Relaxed point defects in Zn5I2O12 (R-3)

Each is one defect in a periodic cell, named by the atoms that it adds and removes. Nearby atoms may have rearranged, and its site needn't be the most stable one. Unless it was free, the lattice is the bulk crystal's, which may come from another functional.

Zn in place of one O atom (I8O47Zn21, charge -4), loosely relaxed in r2SCAN:
76
Lattice="-10.3403 0 0 -5.1701 -8.955 0 -5.1701 -2.985 9.069" pbc="T T T"
Zn -12.878 -4.413 0.006
Zn -10.426 -8.727 0.102
Zn -8.047 -0.664 0.072
O -6.272 -7.533 1.133
O -8.697 -2.917 1.148
O -8.657 -8.814 1.222
O -11.157 -7.162 1.223
O -13.662 -5.855 1.193
O -6.079 -4.566 1.155
O -11.085 -4.242 1.223
O -11.135 -1.512 1.245
O -6.622 -0.937 1.23
O -8.57 -6.041 1.276
O -3.349 -3.068 1.285
I -5.199 -3.007 1.912
I -12.878 -7.362 2.013
Zn -5.178 -6.023 2.135
I -10.238 -2.882 2.125
I -7.803 -7.462 2.161
Zn -2.62 -1.503 2.313
Zn -10.322 -5.845 2.414
Zn -7.537 -1.346 2.918
O -14.527 -7.35 3.221
O -4.575 -4.292 3.201
O -7.102 -8.812 3.331
O -12.182 -6.084 3.297
O -9.553 -4.209 3.336
O -4.398 -1.669 3.275
O -9.448 -1.552 3.261
O -9.227 -7.368 3.446
O -6.919 -6.27 3.361
O -6.668 -2.97 3.428
O -11.672 -2.828 3.408
O -12.143 -8.592 3.635
Zn -13.008 -4.322 3.673
Zn -15.535 -8.836 3.945
Zn -7.68 -4.545 3.894
Zn -10.254 -9.002 4.131
Zn -5.17 -2.943 4.978
Zn -12.791 -7.524 5.163
Zn -7.837 -7.544 5.255
Zn -10.499 -3.044 5.312
O -13.605 -3.173 5.366
O -11.335 -4.791 5.54
O -13.822 -5.947 5.615
O -16.326 -10.169 5.666
O -14.083 -8.999 5.681
O -16.25 -7.613 5.731
O -8.574 -5.732 5.671
O -6.318 -4.517 5.724
O -8.547 -3.141 5.737
O -11.168 -10.298 5.785
O -8.771 -9.155 5.802
O -10.887 -7.719 5.844
Zn -12.942 -10.409 6.738
I -12.921 -4.65 6.715
Zn -15.555 -5.989 6.848
Zn -18.166 -10.592 6.909
I -15.55 -8.963 6.929
Zn -10.337 -6.006 6.914
I -7.821 -4.481 6.899
I -10.329 -8.995 7.175
O -11.755 -2.976 7.709
O -12.133 -8.875 7.823
O -12.122 -6.052 7.84
O -14.692 -10.3 7.853
O -17.128 -8.924 7.871
O -14.763 -7.599 7.885
O -9.442 -7.453 7.931
O -7.005 -5.838 7.854
O -14.71 -4.612 7.944
O -9.363 -4.493 7.897
O -7.104 -3.079 7.867
O -19.389 -11.041 8.582
Zn -5.469 -3.113 8.913
Zn -12.948 -7.491 9.048

Zn in place of one O atom (I8O47Zn21, charge +3, atomic moments summing to 0.8 μB), loosely relaxed in r2SCAN:
76
Lattice="-10.3403 0 0 -5.1701 -8.955 0 -5.1701 -2.985 9.069" pbc="T T T"
Zn -7.607 -1.634 0.446
O -6.093 -7.526 1.135
O -8.484 -6.084 1.141
O -8.688 -3.028 1.143
O -8.516 -8.827 1.179
O -11.181 -7.488 1.199
O -13.612 -6.005 1.17
O -11.118 -4.269 1.179
O -6.012 -4.253 1.153
O -3.565 -2.97 1.189
O -11.007 -1.5 1.177
O -5.863 -1.472 1.206
I -12.82 -7.454 2.11
I -7.684 -7.456 2.104
Zn -10.254 -5.893 2.142
Zn -5.118 -5.936 2.066
I -10.267 -2.91 2.114
I -5.167 -2.94 2.136
Zn -2.552 -1.481 2.187
O -6.812 -6.21 3.243
O -7.089 -8.798 3.323
O -14.38 -7.383 3.288
O -9.159 -7.292 3.325
O -12.047 -6.206 3.293
O -9.605 -4.256 3.294
O -4.477 -4.307 3.293
O -11.771 -2.845 3.322
O -4.349 -1.715 3.342
O -9.502 -1.632 3.345
O -6.632 -2.933 3.412
O -12.149 -8.761 3.464
Zn -12.888 -4.444 3.475
Zn -10.204 -8.875 3.809
Zn -7.719 -4.58 3.807
Zn -15.566 -8.847 3.868
Zn -7.728 -1.487 4.239
Zn -12.972 -7.423 5.128
Zn -10.413 -2.99 5.141
Zn -5.17 -2.998 5.131
Zn -7.816 -7.485 5.174
O -8.608 -5.701 5.615
O -14.036 -9.085 5.671
O -8.947 -9.064 5.657
O -16.226 -7.661 5.661
O -13.85 -5.721 5.666
O -11.477 -4.56 5.701
O -6.286 -4.547 5.713
O -13.631 -3.06 5.712
O -8.466 -3.067 5.657
O -16.404 -10.262 5.782
O -11.288 -10.254 5.759
O -11.087 -7.597 5.754
I -13.012 -4.467 6.766
I -7.815 -4.481 6.838
Zn -18.145 -10.429 6.921
I -15.569 -8.971 6.896
I -10.39 -8.943 6.902
Zn -15.583 -5.993 6.86
Zn -10.394 -5.974 6.861
Zn -12.971 -10.422 7.123
O -14.712 -7.6 7.8
O -9.537 -7.588 7.831
O -7.049 -5.855 7.823
O -9.419 -4.427 7.77
O -9.623 -10.358 7.857
O -14.776 -10.319 7.895
O -17.141 -8.91 7.871
O -11.938 -8.926 7.925
O -12.26 -5.826 7.864
O -14.544 -4.451 7.884
O -7.073 -3.135 7.873
O -12.275 -3.213 8.017
Zn -5.399 -2.984 8.861
Zn -15.342 -11.895 9.05
Zn -12.975 -7.569 9.005
Zn -7.765 -7.405 9.008

Zn in place of one O atom (I8O47Zn21, charge -1, atomic moments summing to 0.9 μB), loosely relaxed in r2SCAN:
76
Lattice="-10.3403 0 0 -5.1701 -8.955 0 -5.1701 -2.985 9.069" pbc="T T T"
Zn -7.712 -1.539 0.458
O -13.575 -5.901 1.225
O -11.141 -4.248 1.193
O -3.648 -2.984 1.193
O -11.153 -1.555 1.188
O -11.161 -7.497 1.277
O -8.54 -5.61 1.347
O -6.061 -4.325 1.252
O -8.746 -2.922 1.262
O -5.969 -1.562 1.293
O -8.938 -8.989 1.355
O -5.404 -7.865 1.396
I -12.913 -7.508 2.041
I -7.718 -7.448 1.951
Zn -5.071 -6.001 2.101
Zn -10.354 -5.879 2.14
I -5.203 -2.992 2.19
I -10.367 -2.88 2.166
Zn -2.639 -1.491 2.199
Zn -10.254 -8.863 3.017
Zn -7.784 -4.589 3.042
O -6.786 -6.266 3.249
O -7.184 -8.813 3.295
Zn -15.584 -8.72 3.273
O -9.146 -7.231 3.267
O -12.034 -6.244 3.274
O -4.491 -4.332 3.34
O -11.884 -2.863 3.335
O -9.68 -4.137 3.413
O -6.695 -2.991 3.448
O -4.44 -1.772 3.42
O -9.594 -1.563 3.371
O -12.139 -8.81 3.47
O -14.269 -7.301 3.492
Zn -12.901 -4.542 3.658
Zn -7.757 -1.47 4.256
Zn -7.804 -7.446 4.967
Zn -12.944 -7.441 5.052
Zn -10.337 -3.041 5.165
Zn -5.189 -2.938 5.16
O -11.414 -4.615 5.62
O -8.893 -8.996 5.714
O -16.232 -7.674 5.672
O -13.837 -5.719 5.684
O -8.596 -5.705 5.686
O -13.64 -3.02 5.684
O -11.3 -10.244 5.82
O -13.957 -9.108 5.767
O -8.423 -2.996 5.754
O -16.347 -10.353 5.879
O -11.15 -7.56 5.877
O -6.212 -4.498 5.85
I -12.983 -4.452 6.787
Zn -18.12 -10.401 6.903
I -15.539 -8.958 6.86
I -10.357 -8.925 6.886
Zn -15.586 -5.976 6.884
Zn -10.385 -5.969 6.922
I -7.8 -4.475 6.852
Zn -12.941 -10.425 7.173
O -9.567 -10.336 7.818
O -14.722 -7.552 7.778
O -9.433 -4.396 7.766
O -17.089 -8.905 7.886
O -9.549 -7.582 7.891
O -7.068 -5.851 7.873
O -14.723 -10.213 7.999
O -11.851 -9 8.044
O -12.227 -5.884 7.996
O -14.578 -4.431 7.979
O -7.094 -3.15 7.994
O -12.227 -3.072 8.249
Zn -13 -7.54 8.904
Zn -5.297 -2.952 8.874
Zn -15.469 -11.855 8.963
Zn -7.772 -7.435 9.018

Zn in place of one I atom (I7O48Zn21, charge -5), loosely relaxed in r2SCAN:
76
Lattice="-10.3403 0 0 -5.1701 -8.955 0 -5.1701 -2.985 9.069" pbc="T T T"
Zn -15.507 -8.953 0.026
Zn -10.304 -8.942 0.039
Zn -12.936 -4.52 0.04
Zn -7.783 -4.445 0.037
O -11.423 -7.43 1.029
O -8.535 -6.175 1.031
O -11.063 -4.303 1.025
O -8.554 -8.885 1.19
O -13.751 -8.819 1.158
O -6.167 -7.498 1.153
O -13.76 -6.059 1.193
O -5.985 -4.339 1.165
O -8.707 -2.964 1.192
O -3.59 -3.013 1.161
O -11.1 -1.588 1.151
O -5.937 -1.6 1.164
Zn -10.344 -5.971 1.966
I -12.934 -7.452 2.139
I -7.758 -7.475 2.136
I -10.33 -2.981 2.134
I -5.169 -2.983 2.125
Zn -2.54 -1.474 2.246
Zn -5.177 -6.016 2.252
Zn -7.794 -1.461 2.256
O -12.128 -8.815 3.176
O -9.321 -7.332 3.196
O -12.032 -6.166 3.198
O -6.979 -6.097 3.175
O -9.668 -4.407 3.193
O -11.913 -2.993 3.17
O -7.078 -8.767 3.296
O -14.392 -7.392 3.301
O -4.475 -4.304 3.325
O -6.66 -2.924 3.328
O -9.549 -1.748 3.298
O -4.371 -1.72 3.325
Zn -10.31 -8.869 3.938
Zn -12.865 -4.538 3.944
Zn -7.845 -4.496 3.937
Zn -15.518 -8.961 4.395
Zn -5.171 -2.984 5.171
O -16.6 -10.215 5.525
O -13.886 -9.27 5.53
O -16.054 -7.395 5.534
O -8.992 -8.963 5.621
O -13.605 -5.644 5.621
O -8.425 -3.308 5.619
O -11.175 -10.241 5.719
O -6.225 -4.557 5.716
O -13.625 -3.114 5.717
O -11.17 -7.63 5.775
O -8.491 -5.86 5.776
O -11.364 -4.422 5.776
Zn -13.207 -7.578 5.934
Zn -7.518 -7.647 5.942
Zn -10.295 -2.681 5.949
Zn -10.341 -5.97 6.754
Zn -13.095 -10.391 6.907
Zn -17.963 -10.328 6.903
I -10.392 -8.983 6.912
Zn -15.473 -6.143 6.902
I -7.707 -4.509 6.911
I -12.923 -4.419 6.912
Zn -15.51 -8.949 7.19
O -14.865 -10.753 7.705
O -17.392 -8.614 7.703
O -14.269 -7.494 7.7
O -9.547 -10.357 7.827
O -14.535 -4.464 7.827
O -6.939 -3.088 7.823
O -11.928 -9.008 7.921
O -9.627 -7.589 7.858
O -12.097 -5.776 7.859
O -6.914 -5.824 7.918
O -9.296 -4.541 7.858
O -12.182 -3.073 7.919

Zn in place of one I atom (I7O48Zn21, charge -4, atomic moments summing to 0.9 μB), loosely relaxed in r2SCAN:
76
Lattice="-10.3403 0 0 -5.1701 -8.955 0 -5.1701 -2.985 9.069" pbc="T T T"
Zn -15.51 -8.954 0.033
Zn -10.287 -8.928 0.043
Zn -12.933 -4.536 0.045
Zn -7.803 -4.443 0.043
O -11.414 -7.439 1.049
O -8.528 -6.162 1.053
O -11.077 -4.305 1.051
O -3.589 -3.018 1.149
O -8.549 -8.873 1.191
O -13.751 -8.822 1.164
O -6.166 -7.498 1.162
O -13.752 -6.07 1.192
O -5.992 -4.338 1.153
O -8.719 -2.967 1.194
O -11.103 -1.59 1.159
O -5.932 -1.597 1.152
Zn -10.34 -5.969 1.989
I -12.932 -7.459 2.144
I -7.753 -7.47 2.144
I -10.334 -2.98 2.143
I -5.169 -2.985 2.113
Zn -5.175 -6.002 2.226
Zn -7.783 -1.471 2.229
Zn -2.553 -1.479 2.223
O -12.15 -8.824 3.201
O -9.31 -7.333 3.213
O -12.036 -6.177 3.212
O -6.96 -6.114 3.206
O -9.674 -4.396 3.213
O -11.908 -2.97 3.202
O -7.07 -8.777 3.303
O -14.402 -7.391 3.306
O -4.475 -4.306 3.316
O -6.659 -2.923 3.319
O -9.547 -1.736 3.306
O -4.37 -1.722 3.315
Zn -10.313 -8.87 3.926
Zn -12.865 -4.541 3.929
Zn -7.842 -4.498 3.925
Zn -15.507 -8.954 4.252
Zn -5.172 -2.985 5.157
O -16.542 -10.178 5.577
O -13.936 -9.236 5.567
O -8.991 -8.994 5.621
O -16.06 -7.453 5.575
O -13.634 -5.629 5.623
O -8.4 -3.291 5.619
O -11.199 -10.251 5.733
O -6.205 -4.574 5.733
O -13.621 -3.086 5.734
O -11.161 -7.636 5.761
O -8.49 -5.848 5.762
O -11.375 -4.425 5.761
Zn -7.565 -7.634 5.95
Zn -13.173 -7.547 5.934
Zn -10.286 -2.731 5.944
Zn -10.342 -5.971 6.76
Zn -13.081 -10.4 6.939
I -10.397 -8.989 6.91
I -7.699 -4.508 6.91
I -12.928 -4.411 6.911
Zn -17.984 -10.334 6.956
Zn -15.508 -8.952 7.017
Zn -15.472 -6.126 6.951
O -14.874 -10.723 7.687
O -17.362 -8.618 7.689
O -14.291 -7.519 7.686
O -9.557 -10.354 7.841
O -9.605 -7.594 7.838
O -12.115 -5.793 7.839
O -14.53 -4.46 7.842
O -9.304 -4.518 7.836
O -6.94 -3.095 7.838
O -11.936 -8.995 7.915
O -6.926 -5.838 7.916
O -12.163 -3.075 7.916

I in place of one O atom (I9O47Zn20, charge +1), loosely relaxed in r2SCAN:
76
Lattice="-10.3403 0 0 -5.1701 -8.955 0 -5.1701 -2.985 9.069" pbc="T T T"
Zn -7.803 -4.57 0.015
Zn -12.893 -4.462 0.003
Zn -7.738 -1.504 0.638
O -13.868 -8.791 1.019
O -11.371 -7.509 1.133
O -13.729 -6.047 1.144
O -3.572 -3.036 1.086
O -8.586 -8.81 1.22
O -6.188 -7.467 1.202
O -8.562 -6.07 1.199
O -11.136 -4.351 1.211
O -6.031 -4.347 1.194
O -8.701 -3.08 1.236
O -11.038 -1.599 1.162
O -5.843 -1.622 1.164
I -13.012 -7.458 2.028
Zn -2.529 -1.52 2.015
I -5.102 -3.052 2.125
I -7.763 -7.43 2.155
Zn -10.388 -5.987 2.187
Zn -5.204 -5.974 2.22
I -10.315 -2.98 2.174
O -4.371 -4.42 3.236
O -14.493 -7.411 3.283
O -9.248 -7.303 3.343
O -12.138 -6.294 3.336
O -11.863 -2.902 3.29
O -4.158 -1.87 3.281
O -7.147 -8.795 3.351
O -6.942 -6.199 3.37
O -9.674 -4.331 3.363
O -9.64 -1.769 3.446
O -6.436 -3.056 3.498
I -12.241 -9.458 3.633
Zn -12.839 -4.504 3.736
Zn -9.749 -9.059 3.912
Zn -15.592 -8.957 3.899
Zn -7.78 -4.452 3.862
Zn -12.95 -7.366 5.224
Zn -5.199 -3.037 5.192
Zn -10.309 -2.928 5.161
Zn -7.713 -7.364 5.251
O -8.876 -8.968 5.735
O -16.179 -7.599 5.749
O -13.799 -5.686 5.722
O -8.602 -5.689 5.746
O -11.454 -4.532 5.676
O -13.639 -3.07 5.729
O -8.394 -3.115 5.741
O -16.357 -10.189 5.782
O -14.034 -8.993 5.824
O -6.244 -4.588 5.816
O -11.162 -10.271 5.899
O -11.074 -7.543 5.893
I -12.944 -4.425 6.832
Zn -18.112 -10.407 6.912
I -7.767 -4.463 6.949
Zn -12.954 -10.432 6.99
I -15.534 -8.926 6.972
I -10.369 -8.908 7.003
Zn -15.522 -5.948 6.989
Zn -10.353 -5.933 6.962
O -14.754 -10.314 7.931
O -9.543 -10.287 7.917
O -17.131 -8.896 7.904
O -14.728 -7.555 7.937
O -9.512 -7.565 7.928
O -7.014 -5.852 7.914
O -12.209 -5.759 7.932
O -14.468 -4.42 7.922
O -9.376 -4.407 7.874
O -12.128 -3.126 7.9
O -11.941 -8.934 7.98
O -6.988 -3.108 7.951
Zn -10.443 -11.856 9.019
Zn -15.42 -11.883 9.066

I in place of one O atom (I9O47Zn20, charge +3), loosely relaxed in r2SCAN:
76
Lattice="-10.3403 0 0 -5.1701 -8.955 0 -5.1701 -2.985 9.069" pbc="T T T"
Zn -10.285 -8.91 0.03
Zn -12.919 -4.563 0.042
Zn -5.248 -8.891 0.054
Zn -7.837 -1.47 0.611
O -13.835 -8.715 0.88
O -11.266 -7.407 0.985
O -8.569 -8.75 1.193
O -6.178 -7.438 1.213
O -13.641 -6.05 1.229
O -8.515 -5.992 1.184
O -6.002 -4.288 1.247
O -8.743 -3.079 1.183
O -11.096 -1.588 1.177
O -5.978 -1.505 1.242
O -11.146 -4.31 1.335
O -3.563 -3.01 1.287
I -12.861 -7.56 2.042
Zn -10.383 -5.973 2.08
I -7.766 -7.375 2.154
Zn -5.104 -5.944 2.244
I -10.294 -2.904 2.179
I -5.188 -2.915 2.16
Zn -2.574 -1.435 2.152
O -9.428 -1.337 3.102
O -9.275 -7.193 3.31
O -7.22 -8.753 3.377
O -14.435 -7.323 3.364
O -12.046 -6.156 3.371
O -6.887 -6.2 3.367
O -4.52 -4.218 3.42
O -11.766 -2.755 3.394
O -4.416 -1.655 3.357
Zn -12.867 -4.412 3.498
O -9.578 -4.012 3.537
O -6.731 -2.929 3.459
Zn -15.679 -8.714 3.82
Zn -9.987 -8.835 3.965
Zn -7.78 -4.637 4.057
I -12.904 -10.293 4.345
Zn -12.937 -7.153 4.961
Zn -5.091 -3.208 5.241
Zn -7.722 -7.49 5.325
Zn -10.372 -3.125 5.299
O -16.171 -10.231 5.644
O -11.075 -7.822 5.555
O -8.877 -9.098 5.706
O -13.833 -8.905 5.661
O -16.132 -7.652 5.683
O -13.875 -5.67 5.74
O -11.423 -4.711 5.732
O -13.541 -3.085 5.74
O -11.282 -10.455 5.828
O -8.61 -5.8 5.807
O -6.326 -4.639 5.841
O -8.514 -3.238 6.067
I -12.929 -4.491 6.83
I -15.485 -8.982 6.884
I -10.385 -8.982 6.903
Zn -18.102 -10.482 6.973
Zn -15.506 -5.994 6.995
Zn -10.38 -5.987 6.994
I -7.793 -4.609 7.092
Zn -12.867 -10.596 7.549
O -9.629 -10.36 7.841
O -17.103 -8.953 7.776
O -9.586 -7.616 7.832
O -14.729 -10.34 7.881
O -11.949 -8.919 7.894
O -14.679 -7.639 7.856
O -12.215 -5.859 7.925
O -14.443 -4.449 7.927
O -12.058 -3.19 7.859
O -6.981 -6.034 7.954
O -9.352 -4.604 8.094
O -6.912 -3.305 8.094
Zn -12.922 -7.517 9.068

I in place of one O atom (I9O47Zn20, charge +5), loosely relaxed in r2SCAN:
76
Lattice="-10.3403 0 0 -5.1701 -8.955 0 -5.1701 -2.985 9.069" pbc="T T T"
Zn -10.063 -8.801 0.014
I -7.83 -1.476 0.401
O -8.583 -3.116 1.114
O -6.026 -1.565 1.082
O -10.868 -1.501 1.129
O -8.485 -8.839 1.228
O -11.129 -7.53 1.2
O -6.083 -7.494 1.228
O -8.491 -6.111 1.219
O -11.095 -4.266 1.17
O -6.032 -4.325 1.189
O -3.635 -2.959 1.208
O -13.567 -5.817 1.3
I -12.844 -7.509 2.022
I -7.683 -7.464 2.185
Zn -10.282 -5.957 2.158
Zn -5.089 -5.99 2.205
I -5.212 -3.035 2.184
I -10.343 -2.912 2.17
Zn -2.635 -1.47 2.259
Zn -12.901 -4.556 2.907
O -12.021 -6.284 3.269
O -6.822 -6.231 3.341
O -9.631 -4.239 3.305
O -11.865 -2.868 3.268
O -4.482 -1.682 3.283
O -12.174 -8.811 3.438
O -7.074 -8.832 3.362
O -14.351 -7.351 3.351
O -9.146 -7.3 3.399
O -4.485 -4.284 3.375
O -6.697 -2.963 3.407
O -9.528 -1.663 3.365
Zn -10.269 -8.825 3.803
Zn -15.535 -8.801 3.86
Zn -7.763 -4.61 3.857
Zn -7.741 -1.469 4.258
Zn -12.967 -7.424 4.983
Zn -5.222 -2.95 5.125
Zn -7.804 -7.466 5.183
Zn -10.347 -2.968 5.168
O -8.566 -5.667 5.65
O -14.042 -9.081 5.665
O -8.993 -9.009 5.654
O -16.23 -7.662 5.689
O -13.858 -5.738 5.725
O -11.417 -4.584 5.729
O -8.418 -3.067 5.666
O -13.641 -2.978 5.683
O -16.398 -10.286 5.809
O -11.289 -10.217 5.771
O -6.218 -4.517 5.829
O -11.173 -7.529 5.868
I -13.006 -4.405 6.603
Zn -18.165 -10.299 6.847
Zn -10.29 -5.969 6.837
I -15.549 -8.97 6.9
I -10.414 -8.911 6.924
Zn -15.623 -6.038 6.874
I -7.788 -4.455 6.899
Zn -12.969 -10.407 7.065
O -14.693 -7.586 7.81
O -9.424 -4.392 7.791
O -14.73 -10.284 7.901
O -9.594 -10.325 7.862
O -17.12 -8.916 7.885
O -9.556 -7.563 7.858
O -7.047 -5.836 7.89
O -14.472 -4.369 7.944
O -7.103 -3.091 7.93
O -11.921 -8.99 7.985
O -12.229 -3.214 7.976
O -12.37 -5.689 8.077
Zn -10.658 -11.745 8.909
Zn -7.803 -7.445 8.941
Zn -12.999 -7.741 9.027

I in place of one O atom (I9O47Zn20, charge +7), loosely relaxed in r2SCAN:
76
Lattice="-10.3403 0 0 -5.1701 -8.955 0 -5.1701 -2.985 9.069" pbc="T T T"
Zn -5.156 -0.04 0.004
Zn -7.809 -1.454 0.593
O -13.812 -8.721 1.128
O -8.46 -6.117 1.126
O -13.846 -5.94 1.143
O -8.55 -8.775 1.181
O -6.182 -7.489 1.174
O -11.161 -4.347 1.168
O -6.087 -4.179 1.205
O -8.707 -3.06 1.196
O -3.629 -2.894 1.155
O -11.375 -7.62 1.303
O -10.983 -1.538 1.25
O -5.992 -1.438 1.298
I -13.032 -7.309 2.002
Zn -5.313 -5.821 2.05
Zn -10.334 -5.972 2.112
I -10.304 -3.016 2.112
I -5.184 -2.876 2.132
Zn -2.521 -1.479 2.101
I -7.735 -7.452 2.227
O -9.232 -7.209 3.347
O -12.137 -6.206 3.263
O -9.675 -4.308 3.331
O -4.542 -4.257 3.307
O -11.781 -2.849 3.334
O -7.181 -8.833 3.385
O -14.161 -7.628 3.45
O -6.81 -6.242 3.35
O -4.438 -1.713 3.409
O -6.809 -2.967 3.537
O -9.442 -1.657 3.49
Zn -12.922 -4.421 3.728
Zn -15.665 -8.897 3.926
Zn -7.84 -4.692 3.89
Zn -9.925 -8.87 3.98
I -12.868 -10.435 4.536
Zn -10.511 -3.017 5.132
Zn -12.976 -7.323 5.2
Zn -5.004 -3.156 5.155
Zn -7.705 -7.452 5.448
O -11.108 -7.894 5.482
O -8.438 -2.888 5.542
O -13.89 -9.135 5.713
O -8.881 -9.076 5.726
O -16.103 -7.684 5.716
O -13.821 -5.68 5.701
O -8.505 -5.625 5.703
O -11.399 -4.663 5.676
O -13.485 -3.11 5.693
O -11.264 -10.499 5.783
O -16.321 -10.223 5.762
O -6.202 -4.558 5.829
I -12.889 -4.487 6.828
Zn -18.118 -10.454 6.93
I -10.405 -8.964 6.909
Zn -10.293 -5.904 6.878
I -15.532 -9.02 6.983
Zn -15.454 -6.022 6.97
I -7.646 -4.486 7.003
O -9.582 -7.536 7.745
O -14.627 -7.666 7.847
O -9.308 -4.311 7.757
O -9.63 -10.334 7.857
O -17.129 -8.924 7.903
O -11.955 -8.838 7.885
O -6.956 -5.897 7.927
O -12.137 -5.841 7.876
O -14.408 -4.456 7.943
O -12.107 -3.176 7.919
O -14.816 -10.41 7.958
O -6.899 -3.125 7.978
Zn -12.951 -10.405 8.42
Zn -10.346 -11.923 9.039
Zn -12.942 -7.426 9.048
Zn -7.782 -7.388 9.037

I in place of one O atom (I9O47Zn20, charge -1), loosely relaxed in r2SCAN:
76
Lattice="-10.3403 0 0 -5.1701 -8.955 0 -5.1701 -2.985 9.069" pbc="T T T"
Zn -10.226 -8.893 0.023
Zn -7.8 -4.575 0.035
Zn -2.567 -4.436 0.015
Zn -7.745 -1.487 0.74
O -14.015 -8.899 0.981
O -11.187 -7.492 1.064
O -13.731 -5.906 1.14
O -3.561 -3.013 1.129
O -6.185 -7.487 1.225
O -8.538 -6.085 1.247
O -11.134 -4.359 1.221
O -5.985 -4.405 1.178
O -5.841 -1.672 1.158
O -11.096 -1.637 1.194
O -8.562 -8.839 1.258
O -8.721 -3.089 1.256
I -12.971 -7.436 1.908
I -5.113 -3.091 2.133
Zn -2.55 -1.529 2.141
I -7.744 -7.46 2.191
Zn -10.376 -6.015 2.213
I -10.341 -2.994 2.193
Zn -5.167 -6.013 2.292
O -4.352 -4.415 3.274
O -11.885 -2.942 3.329
O -4.222 -1.875 3.326
O -7.114 -8.821 3.384
O -14.543 -7.345 3.422
O -9.213 -7.348 3.401
O -12.014 -6.247 3.402
O -6.942 -6.223 3.403
O -9.677 -4.344 3.371
O -6.451 -3.179 3.465
O -9.694 -1.792 3.488
I -12.337 -9.573 3.688
Zn -12.827 -4.568 3.723
Zn -9.919 -9.05 3.946
Zn -15.533 -8.918 3.856
Zn -7.806 -4.501 3.898
Zn -12.969 -7.351 5.01
Zn -7.755 -7.414 5.247
Zn -5.189 -3.033 5.15
Zn -10.353 -2.912 5.183
O -8.9 -8.999 5.743
O -13.783 -5.693 5.718
O -8.604 -5.695 5.749
O -16.396 -10.196 5.83
O -14.077 -8.97 5.829
O -16.242 -7.585 5.83
O -6.265 -4.57 5.828
O -11.435 -4.52 5.75
O -13.641 -3.069 5.775
O -8.425 -3.124 5.759
O -11.102 -7.59 5.901
O -11.107 -10.345 6.061
Zn -12.951 -10.405 6.939
Zn -15.532 -5.974 6.949
Zn -10.386 -5.945 6.925
I -12.964 -4.451 6.859
Zn -18.126 -10.424 6.963
I -15.547 -8.932 6.997
I -10.364 -8.909 7.046
I -7.785 -4.464 6.965
O -14.724 -10.328 7.909
O -9.507 -7.515 7.905
O -7.026 -5.849 7.926
O -14.52 -4.47 7.884
O -9.392 -4.417 7.892
O -9.497 -10.219 8.024
O -17.134 -8.913 7.952
O -11.943 -8.932 8.018
O -14.739 -7.567 7.973
O -12.233 -5.786 7.958
O -12.169 -3.158 7.955
O -7.018 -3.111 7.974
Zn -10.472 -11.889 9.003

I in place of one O atom (I9O47Zn20, charge -3), loosely relaxed in r2SCAN:
76
Lattice="-10.3403 0 0 -5.1701 -8.955 0 -5.1701 -2.985 9.069" pbc="T T T"
I -8.36 -0.523 0.559
O -6.121 -7.552 1.149
O -8.538 -8.843 1.184
O -11.067 -7.354 1.215
O -8.433 -6.084 1.171
O -13.65 -5.796 1.232
O -8.777 -3.231 1.239
O -11.181 -1.701 1.22
O -5.823 -1.582 1.224
O -11.192 -4.367 1.263
O -5.941 -4.358 1.255
O -3.518 -3.016 1.251
I -7.695 -7.493 2.114
I -12.781 -7.233 2.119
Zn -10.192 -5.92 2.229
I -10.317 -3.032 2.197
I -5.124 -2.964 2.175
Zn -5.106 -5.965 2.253
Zn -2.553 -1.53 2.286
Zn -7.66 -1.361 2.898
O -7.037 -8.814 3.319
O -6.893 -6.233 3.3
O -9.145 -7.386 3.371
O -14.488 -7.32 3.392
O -12 -6.072 3.399
O -9.625 -4.367 3.382
O -4.51 -4.284 3.413
O -11.752 -2.896 3.443
O -6.632 -2.902 3.369
O -9.519 -1.723 3.357
O -4.284 -1.719 3.358
O -12.104 -8.716 3.613
Zn -7.729 -4.49 3.803
Zn -10.228 -8.973 3.948
Zn -15.474 -8.9 3.912
Zn -12.94 -4.411 3.955
Zn -12.868 -7.421 5.095
Zn -7.81 -7.455 5.169
O -6.599 -4.559 5.509
Zn -5.091 -3.159 5.523
O -16.297 -10.001 5.606
O -13.8 -5.781 5.65
O -13.446 -3.105 5.556
Zn -10.627 -2.983 5.569
O -8.836 -9.077 5.706
O -14.017 -8.926 5.73
O -16.255 -7.51 5.746
O -8.755 -5.809 5.739
O -11.458 -4.786 5.664
O -8.679 -3.131 5.743
O -11.129 -10.325 5.795
O -10.975 -7.711 5.754
Zn -12.979 -10.409 6.723
Zn -18.051 -10.489 6.827
Zn -15.593 -5.906 6.755
I -15.526 -8.85 6.926
I -12.918 -4.569 6.914
I -7.944 -4.506 6.853
I -10.32 -9.009 6.956
Zn -10.404 -6.079 6.963
O -15.167 -4.126 7.301
O -11.567 -2.911 7.465
O -12.144 -6.162 7.839
O -7.081 -5.836 7.817
O -7.25 -3.081 7.816
O -9.495 -10.349 7.899
O -14.677 -10.186 7.86
O -11.903 -9.029 7.905
O -17.119 -8.89 7.862
O -9.497 -7.648 7.896
O -14.759 -7.48 7.884
O -9.439 -4.535 7.919
Zn -5.607 -3.118 8.858
Zn -15.481 -11.813 9.03
Zn -12.88 -7.509 9.061
Zn -7.731 -7.379 9.067
